Relaxed point defects in Bi2OF4 (C2/c)

Each is one defect in a periodic cell, named by the atoms that it adds and removes. Nearby atoms may have rearranged, and its site needn't be the most stable one. Unless it was free, the lattice is the bulk crystal's, which may come from another functional.

Bi in place of one O atom (Bi21F40O9, charge +5), loosely relaxed in r2SCAN+rVV10:
70
Lattice="-2.78 2.9728 -9.6504 8.3784 2.9728 -5.645 -4.6461 -8.9183 -4.5519" pbc="T T T"
O 0.472 -3.038 -18.645
F 1.001 -1.001 -16.991
O -0.579 -2.882 -16.067
Bi -2.215 -4.336 -15.34
F 2.034 -2.977 -15.07
F 2.628 0.025 -14.891
F 2.096 2.766 -14.944
F 0.127 0.786 -14.807
F -3.987 -2.957 -14.435
Bi 0.2 -1.712 -14.29
Bi -6.317 -4.604 -13.722
O -1.42 -3.102 -13.46
Bi 3.439 1.331 -12.883
Bi -2.948 -1.622 -12.784
F 3.655 3.792 -12.718
F 1.148 -3.094 -12.551
F 3.713 -2.3 -12.46
F 1.689 -0.195 -12.474
F 1.131 3.068 -12.435
F -2.979 -4.929 -12.158
F -0.849 -0.865 -12.173
Bi 5.724 4.724 -12.212
F -5.464 -5.812 -11.931
Bi -0.806 -4.366 -11.667
F -4.869 -2.859 -11.715
Bi -0.641 1.643 -11.703
O 4.292 0.017 -11.164
Bi 2.075 -1.899 -11.015
O -2.34 -2.809 -10.822
F 2.927 2.045 -10.574
F 2.669 -3.978 -10.452
F 4.775 3.944 -10.158
F -3.789 -6.828 -10.09
F 0.211 -2.921 -10.068
F 0.729 -6.026 -9.96
Bi -3.903 -4.219 -10.027
Bi 5.702 1.869 -9.939
F 0.155 2.989 -9.851
F -1.813 -5.133 -9.683
F 1.076 0.092 -9.693
F -1.745 0.857 -9.737
F 4.147 -2.031 -9.419
F -3.718 -0.737 -9.313
Bi 3.32 0.179 -9.101
Bi -1.669 -1.641 -9.021
Bi 1.469 -4.688 -8.234
O -3.24 -3.074 -8.172
F 5.445 0.114 -8.14
F 3.585 2.232 -8.053
F 6.447 2.953 -8.032
Bi -4.674 -7.59 -7.752
F 1.978 -2.154 -7.83
Bi 0.968 1.765 -7.783
F -0.667 -3.134 -7.472
F -2.672 -6.66 -7.42
F -0.197 -6.008 -7.398
F -0.405 0.099 -7.379
Bi 4.392 -1.862 -6.861
O 2.367 0.185 -6.667
F -2.779 -0.883 -6.608
Bi -2.461 -4.243 -6.434
Bi 7.257 1.631 -6.231
Bi 0.926 -1.337 -5.916
F 0.92 -3.82 -5.12
F -1.397 -2.818 -4.921
F -0.965 0.04 -4.933
Bi 3.212 1.224 -4.688
O 1.521 -0.143 -3.972
F -0.035 -2.103 -2.594
O 0.56 0.154 -1.359

Bi in place of one O atom (Bi21F40O9, charge -1), loosely relaxed in r2SCAN+rVV10:
70
Lattice="-2.78 2.9728 -9.6504 8.3784 2.9728 -5.645 -4.6461 -8.9183 -4.5519" pbc="T T T"
O 0.422 -3.09 -18.597
F 1.152 -0.936 -17.448
O -0.509 -2.811 -16.057
Bi -2.149 -4.278 -15.302
F 2.019 -2.912 -15.115
F 2.629 -0.299 -14.607
F -3.955 -2.942 -14.399
Bi 0.072 -1.633 -14.282
Bi -6.29 -4.628 -13.781
F -0.283 0.829 -13.826
O -1.444 -3.063 -13.49
Bi 3.631 1.404 -13.33
F 1.013 -3.155 -12.669
Bi -3.1 -1.648 -12.684
F 3.664 3.824 -12.672
F 1.1 2.994 -12.516
F -2.888 -4.931 -12.346
F 1.639 0.396 -12.203
F -5.429 -5.992 -12.052
Bi 5.823 4.625 -12.142
F -0.898 -0.905 -11.95
F -4.898 -2.845 -11.76
Bi -0.703 -4.325 -11.685
O 4.257 0.053 -11.684
Bi -0.596 1.55 -11.672
Bi 2.63 -1.54 -11.573
O -2.273 -2.892 -10.935
F 2.723 -3.872 -10.412
F -3.524 -6.818 -10.25
F 4.618 3.889 -10.207
Bi -3.897 -4.305 -10.082
F 2.664 2.208 -10.132
F 0.213 -2.981 -10.047
F 0.217 3.057 -9.957
F 0.719 -5.841 -9.95
F -3.773 -0.912 -9.853
F 0.376 0.38 -9.889
F -1.993 0.867 -9.573
Bi 4.651 1.08 -9.585
F -1.797 -5.032 -9.529
Bi -1.524 -1.584 -9.243
Bi 2.488 -0.972 -8.796
O -3.105 -2.948 -8.447
Bi 1.689 -4.592 -8.27
Bi 1.254 1.683 -8.147
F -4.132 -5.19 -7.929
F 6.286 2.973 -7.947
F 5.743 -0.001 -7.806
Bi -4.949 -7.66 -7.587
F 3.592 2.093 -7.537
F -0.154 -5.798 -7.359
F -0.578 -2.8 -7.441
F -2.697 -0.732 -7.188
F -0.18 0.15 -7.184
F -2.596 -6.848 -6.998
Bi -2.28 -4.303 -6.686
Bi 4.351 -1.551 -6.695
F 2.303 -2.896 -6.451
Bi 7.131 1.648 -6.235
O 2.596 -0.209 -6.067
Bi 0.756 -1.274 -5.511
F 5.079 0.303 -5.265
F -3.701 -5.314 -5.163
F 0.678 -3.86 -4.965
F -1.152 0.138 -4.778
F -1.851 -3.165 -4.738
Bi 3.077 1.317 -4.543
O 1.299 0.059 -3.824
F -0.046 -2.138 -2.624
O 0.388 0.091 -1.297

Bi in place of one O atom (Bi21F40O9, charge +4, atomic moments summing to 0.9 μB), loosely relaxed in r2SCAN+rVV10:
70
Lattice="-2.78 2.9728 -9.6504 8.3784 2.9728 -5.645 -4.6461 -8.9183 -4.5519" pbc="T T T"
O 0.502 -3.095 -18.648
F 1.024 -1.009 -17.131
O -0.546 -2.913 -16.052
Bi -2.219 -4.342 -15.355
F 2.013 -2.929 -15.089
F 2.606 0.081 -14.936
F 2.053 2.752 -14.889
F 0.076 0.795 -14.738
F -4.011 -3.06 -14.452
Bi 0.179 -1.701 -14.254
Bi -6.274 -4.668 -13.666
O -1.426 -3.125 -13.476
Bi 3.425 1.35 -12.983
Bi -3.013 -1.67 -12.827
F 3.637 -2.284 -12.713
F 3.654 3.78 -12.72
F 1.094 -3.043 -12.545
F 1.566 -0.133 -12.526
F 1.089 3.144 -12.426
F -3.018 -4.9 -12.185
F -0.936 -0.828 -12.219
Bi 5.746 4.645 -12.139
F -5.422 -5.953 -11.94
F -4.934 -2.843 -11.771
Bi -0.613 1.663 -11.749
Bi -0.801 -4.323 -11.625
O 4.024 -0.19 -11.362
Bi 2.161 -1.743 -11.024
O -2.385 -2.787 -10.85
F 2.797 2.108 -10.639
F 2.787 -3.903 -10.405
F -3.622 -6.751 -10.105
Bi -3.968 -4.206 -10.11
F 4.875 3.75 -10.141
F 0.212 -2.883 -9.994
F 0.753 -6.075 -9.931
F -1.734 0.748 -9.883
Bi 6.222 1.817 -9.861
F 0.167 2.887 -9.853
F 1.274 0.056 -9.72
F -1.818 -5.005 -9.584
F 4.065 -1.83 -9.341
Bi 3.699 0.533 -9.322
F -3.714 -0.655 -9.212
Bi -1.645 -1.667 -9.047
Bi 1.555 -4.706 -8.23
O -3.292 -3.038 -8.246
F 5.607 0.061 -7.867
F 6.385 3.031 -7.933
Bi 1.103 1.667 -7.789
Bi -4.673 -7.551 -7.687
F 1.903 -2.304 -7.627
F 3.471 2.301 -7.627
F -0.313 -0.039 -7.508
F -2.668 -6.685 -7.359
F -0.199 -5.954 -7.359
F -0.755 -3.069 -7.377
Bi 4.283 -1.757 -6.924
Bi -2.517 -4.321 -6.609
O 2.361 0.082 -6.59
F -2.765 -1.032 -6.49
Bi 7.257 1.608 -6.192
Bi 0.894 -1.354 -5.849
F -0.869 0.488 -5.151
F 0.864 -3.843 -5.146
F -1.708 -3.313 -4.773
Bi 3.188 1.258 -4.732
O 1.508 -0.092 -3.953
F -0.158 -2.02 -2.783
O 0.574 0.123 -1.341

Bi in place of one O atom (Bi21F40O9, charge +2, atomic moments summing to 0.8 μB), loosely relaxed in r2SCAN+rVV10:
70
Lattice="-2.78 2.9728 -9.6504 8.3784 2.9728 -5.645 -4.6461 -8.9183 -4.5519" pbc="T T T"
O 0.46 -3.056 -18.519
F 0.944 -0.796 -17.216
O -0.537 -2.867 -16.01
Bi -2.209 -4.313 -15.312
F 2.037 -2.836 -15.179
F 2.151 2.921 -14.85
F 2.639 0.089 -14.844
F 0.103 0.769 -14.814
F -3.952 -2.956 -14.439
Bi 0.136 -1.715 -14.25
Bi -6.261 -4.65 -13.654
O -1.499 -3.072 -13.442
Bi 3.475 1.383 -12.887
F 0.96 -3.42 -12.817
Bi -3.062 -1.586 -12.759
F 3.675 3.855 -12.72
F 1.564 0.029 -12.372
F 1.158 3.008 -12.421
F -0.894 -0.828 -12.164
Bi 5.787 4.686 -12.159
F -2.989 -4.912 -12.122
F -5.373 -6.037 -11.973
F 5.504 2.054 -12.048
F -4.961 -2.728 -11.807
Bi -0.811 -4.258 -11.615
Bi 2.443 -1.998 -11.553
Bi -0.562 1.557 -11.519
O 4.124 -0.234 -11.418
O -2.376 -2.724 -10.835
F 3.045 2.065 -10.643
F 2.607 -3.99 -10.263
F 0.261 -2.737 -10.2
F 4.754 3.9 -10.109
F -3.692 -6.844 -9.974
F 0.69 -5.97 -9.888
Bi -3.965 -4.188 -9.938
F 0.286 3.046 -9.878
F 0.616 0.349 -9.692
F -1.794 0.949 -9.594
Bi 5.315 1.763 -9.643
F -1.867 -5.019 -9.487
F -3.698 -0.647 -9.354
Bi 2.944 -0.461 -9.325
Bi -1.579 -1.593 -9.115
Bi 1.579 -4.633 -8.235
O -3.161 -2.895 -8.248
F 3.679 2.381 -7.932
F 6.375 2.905 -7.94
F -4.291 -5.135 -7.846
F 1.829 -2.011 -7.8
F 5.792 0.144 -7.755
Bi 1.272 1.691 -7.784
Bi -4.668 -7.726 -7.678
F -0.617 -2.947 -7.462
F -0.179 -5.988 -7.352
F -2.608 -6.884 -7.191
F -0.292 0.154 -7.187
Bi 4.406 -1.532 -6.807
Bi -2.408 -4.263 -6.584
O 2.427 0.13 -6.466
Bi 7.206 1.604 -6.158
Bi 0.856 -1.326 -5.775
F -3.794 -5.625 -5.196
F 0.86 -3.801 -5.116
F -1.686 -3.01 -4.782
F -1.108 -0.167 -4.676
Bi 3.159 1.283 -4.553
O 1.509 -0.174 -3.882
F -0.014 -2.122 -2.455
O 0.541 0.126 -1.258

Bi in place of one O atom (Bi21F40O9, charge +6, atomic moments summing to 0.9 μB), loosely relaxed in r2SCAN+rVV10:
70
Lattice="-2.78 2.9728 -9.6504 8.3784 2.9728 -5.645 -4.6461 -8.9183 -4.5519" pbc="T T T"
O 0.493 -3.069 -18.683
F 1.037 -1.048 -17.023
O -0.594 -2.871 -16.069
Bi -2.207 -4.342 -15.309
F 2.047 -2.981 -15.078
F 2.65 0.005 -14.848
F 0.099 0.786 -14.77
F 2.075 2.69 -14.833
F -3.983 -2.926 -14.453
Bi 0.196 -1.716 -14.287
Bi -6.341 -4.606 -13.742
O -1.43 -3.086 -13.445
Bi 3.404 1.393 -12.943
Bi -2.953 -1.621 -12.763
F 3.635 3.79 -12.701
F 1.142 -3.104 -12.575
F 1.658 -0.142 -12.469
F 3.757 -2.308 -12.437
F 1.11 3.159 -12.397
F -2.965 -4.935 -12.151
F -0.859 -0.859 -12.17
Bi 5.716 4.729 -12.211
F -5.461 -5.813 -11.934
Bi -0.655 1.635 -11.785
Bi -0.789 -4.348 -11.652
F -4.864 -2.871 -11.698
O 4.247 0.014 -11.078
Bi 2.07 -1.867 -11.043
O -2.353 -2.798 -10.797
F 2.837 2.058 -10.505
F 2.667 -3.965 -10.427
F 4.758 3.953 -10.158
F 0.212 -2.9 -10.061
F 0.729 -6.096 -10.009
Bi -3.892 -4.225 -10.008
Bi 5.712 1.903 -9.931
F -1.729 0.796 -9.839
F 0.12 2.97 -9.836
F -1.781 -5.102 -9.637
F 1.165 -0.031 -9.636
F 3.97 -1.956 -9.291
F -3.733 -0.721 -9.226
Bi -1.671 -1.635 -9.002
Bi 3.337 0.236 -9.032
Bi 1.476 -4.692 -8.258
O -3.259 -3.065 -8.123
F 5.423 0.079 -8.114
F 3.671 2.256 -8.051
F 6.474 3 -8.047
Bi 0.918 1.812 -7.863
Bi -4.664 -7.573 -7.797
F 1.903 -2.37 -7.682
F -2.643 -6.619 -7.477
F -0.201 -6.085 -7.463
F -0.666 -3.178 -7.469
F -0.405 0.118 -7.396
O 2.464 0.084 -6.908
Bi 4.379 -1.899 -6.826
F -2.809 -0.882 -6.576
Bi -2.437 -4.249 -6.435
Bi 7.274 1.649 -6.275
Bi 0.889 -1.406 -5.913
F 0.964 2.043 -5.63
F 0.905 -3.783 -5.113
F -1.391 -2.767 -4.973
F -0.973 0.072 -4.954
Bi 3.295 1.321 -4.6
O 1.558 -0.1 -4.043
F -0.019 -2.056 -2.707
O 0.57 0.166 -1.401

F in place of one O atom (Bi48F97O23, charge +1), relaxed in r2SCAN+rVV10:
168
Lattice="8.3784 8.9183 -5.645 8.3784 -8.9183 -5.645 -9.2923 5.9455 -9.1038" pbc="T T T"
O 7 5.844 -19.119
Bi 5.364 7.266 -18.427
F 5.559 3.806 -17.846
F 3.582 5.906 -17.606
Bi 7.711 4.632 -17.262
O 6.068 6.052 -16.572
Bi 4.432 4.609 -15.891
F 9.172 3.027 -15.623
F 8.553 5.897 -15.518
F 4.631 2.137 -15.29
F 6.583 3.806 -15.301
F 4.629 8.097 -15.281
F 2.652 0.07 -15.069
F 2.073 2.987 -14.979
F 2.607 5.932 -15.039
F 2.033 8.848 -14.969
F 0.035 0.84 -14.732
Bi 6.775 1.329 -14.701
F 0.077 6.759 -14.743
Bi 6.767 7.236 -14.705
F 0.061 12.725 -14.748
O 11.659 2.863 -14.569
Bi 0.257 -1.653 -14.166
Bi 0.354 4.427 -14.178
Bi 0.261 10.236 -14.157
O 5.135 -0.105 -14.016
O 5.129 5.831 -14.026
Bi 10.011 4.288 -13.887
F -1.376 2.849 -13.475
O -1.376 8.802 -13.474
F 10.209 0.836 -13.28
Bi 3.506 1.326 -13.321
Bi 3.509 7.272 -13.344
F 8.234 2.911 -13.078
F 7.618 0.061 -12.959
F 7.615 5.989 -12.966
Bi -3.109 4.43 -12.774
Bi -3.015 10.233 -12.791
F 3.686 -2.134 -12.729
Bi 12.343 1.654 -12.691
F 5.649 2.14 -12.746
F 3.685 3.799 -12.729
F 5.641 8.074 -12.741
F 3.689 9.745 -12.74
F 1.696 5.855 -12.559
F 1.718 -0.035 -12.522
F 1.037 3.064 -12.457
F 1.721 11.838 -12.533
F 1.108 -2.913 -12.428
F 1.101 8.964 -12.411
F -0.874 5.092 -12.274
F -0.858 -0.838 -12.177
F -2.79 0.845 -12.219
F -2.832 6.761 -12.205
F -0.868 11.051 -12.203
Bi 5.848 -1.317 -12.147
Bi 5.831 4.627 -12.148
F -4.824 2.991 -11.97
O 10.709 3.084 -12.019
F -4.787 8.847 -11.976
Bi -0.668 7.618 -11.599
O 4.203 0.113 -11.47
Bi -0.632 1.59 -11.516
O 4.186 6.061 -11.471
Bi 9.07 1.654 -11.333
F 13.807 0.061 -11.064
F 13.197 2.937 -10.967
O -2.29 3.094 -10.967
O -2.312 9.024 -10.923
Bi 2.567 -1.315 -10.799
F 11.23 0.839 -10.751
Bi 2.572 4.631 -10.773
Bi 2.568 10.571 -10.794
F 9.273 -0.821 -10.695
F 9.265 5.111 -10.743
F 7.305 -2.9 -10.531
F 7.298 3.034 -10.526
F 6.68 -0.05 -10.41
F 6.677 5.89 -10.415
Bi -3.939 1.695 -10.288
F 2.755 -3.805 -10.203
F 4.703 -2.136 -10.197
F 2.764 2.149 -10.193
F 4.712 3.817 -10.192
Bi 11.411 4.297 -10.172
Bi -3.954 7.618 -10.215
F 2.756 8.091 -10.188
F 4.716 9.758 -10.21
Bi 11.416 -1.662 -10.137
F 0.768 0.138 -10.028
F 0.788 6.008 -9.993
F 0.17 8.866 -9.869
F 0.185 2.886 -9.845
F -1.763 0.844 -9.68
F -3.754 5.093 -9.702
Bi 4.89 -4.619 -9.626
Bi 4.905 1.32 -9.608
F -1.808 6.779 -9.65
Bi 4.902 7.273 -9.605
O 9.782 2.869 -9.471
O 9.776 -3.087 -9.448
F -5.738 3.008 -9.435
F -6.337 5.905 -9.34
Bi -1.615 4.299 -9.075
O 3.259 -0.107 -8.925
O 3.265 5.837 -8.917
Bi 8.153 -1.65 -8.76
Bi 8.141 4.302 -8.788
F 12.27 -2.932 -8.408
O -3.243 2.86 -8.397
F 12.264 3.043 -8.422
F 8.299 -5.106 -8.163
F 8.346 0.832 -8.193
Bi 1.651 1.337 -8.213
F 10.285 5.112 -8.2
F 8.333 6.782 -8.191
Bi 1.63 7.262 -8.238
F 10.291 -0.857 -8.138
F 6.353 -3.065 -7.995
F 6.37 2.921 -7.971
F 6.362 8.87 -7.975
F 5.742 0.064 -7.856
F 5.744 6.012 -7.863
F 5.768 -5.813 -7.812
F 1.823 -2.129 -7.655
Bi -4.886 4.284 -7.71
F 3.777 8.091 -7.652
Bi 10.478 -4.254 -7.558
F 3.772 -3.798 -7.649
Bi 10.492 1.674 -7.627
F 3.786 2.139 -7.642
F 1.828 3.81 -7.639
F -0.125 -0.058 -7.439
F -0.139 5.886 -7.434
F -0.775 3.05 -7.31
Bi 3.964 -1.321 -7.072
F -2.741 5.124 -7.142
Bi 3.973 4.636 -7.049
O 8.83 -2.857 -6.878
O 8.851 3.077 -6.921
Bi -2.539 1.661 -6.516
O 2.356 0.112 -6.364
O 2.333 6.065 -6.36
Bi 7.17 -4.361 -6.325
Bi 7.206 1.671 -6.245
Bi 7.201 7.605 -6.231
O -4.178 3.09 -5.846
F 7.393 -6.785 -5.666
Bi 0.705 -1.32 -5.696
Bi 0.694 4.631 -5.688
F 7.411 -0.861 -5.582
F 7.404 5.104 -5.645
F 5.497 -2.885 -5.387
F 5.437 3.012 -5.428
F 4.845 -0.09 -5.288
F 4.815 5.896 -5.31
F 2.853 -2.151 -5.121
F 0.901 2.126 -5.111
F 2.848 3.802 -5.104
F -1.075 0.038 -4.881
F -1.713 2.907 -4.754
Bi 3.034 1.328 -4.495
O 1.41 -0.117 -3.82
Bi -0.231 1.288 -3.146
F 3.933 -0.018 -2.806
F 1.91 2.147 -2.565
Bi 2.103 -1.336 -1.954
O 0.467 0.108 -1.273
